Relaxed structures: P63/mmc Ti(0001) on P63/mmc AlTi4N3(0001)

1 cell of Ti(0001) on 1 of AlTi4N3(0001), with [2-1-10] along [11-20]; the film is strained by +1.7% and +1.7% in the plane and −1.0% along its normal. The learned potential PET-MAD placed the film on the substrate, for up to three pairs of terminations. DFT then relaxed up to 6 Å on each side of the interface, with the rest of the substrate held and the rest of the film rigid, and the same atoms of each slab alone.

The interface (AlN3Ti9), relaxed in r2SCAN+rVV10:
13
Lattice="2.9785 0 0 -1.4892 2.5794 0 0 0 34.56" pbc="T T F"
Al 1.485 0.855 6.855
Ti 1.485 2.578 9.076
N -0.004 1.719 10.229
Ti 1.482 0.859 11.425
N 2.971 0 12.673
Ti -0.004 1.718 13.927
N 1.485 0.858 15.126
Ti 1.487 2.576 16.291
Ti -0.024 1.724 18.678
Ti 2.946 0.011 20.943
Ti -0.035 1.732 23.216
Ti 2.944 0.012 25.552
Ti -0.045 1.734 27.7

The strained slab of P63/mmc Ti(0001) alone (Ti5), relaxed in r2SCAN+rVV10:
5
Lattice="2.9785 0 0 -1.4892 2.5794 0 0 0 22.4" pbc="T T F"
Ti -0.027 1.736 6.742
Ti 2.964 0.009 8.872
Ti -0.003 1.723 11.197
Ti 2.976 0.003 13.534
Ti -0.013 1.725 15.681

The interface (AlN3Ti9), relaxed in r2SCAN+rVV10:
13
Lattice="2.9785 0 0 -1.4892 2.5794 0 0 0 34.56" pbc="T T F"
Ti 1.491 2.573 6.93
N 1.49 0.859 8.063
Ti 0 1.719 9.294
N -1.485 2.578 10.533
Ti 1.494 0.859 11.782
N 0.005 1.719 12.991
Ti 0.003 0.001 14.129
Al 1.498 0.859 16.362
Ti 0.008 0.001 18.643
Ti 0.013 1.723 20.872
Ti 0.01 0.005 23.157
Ti 0.012 1.725 25.494
Ti -1.486 2.577 27.641
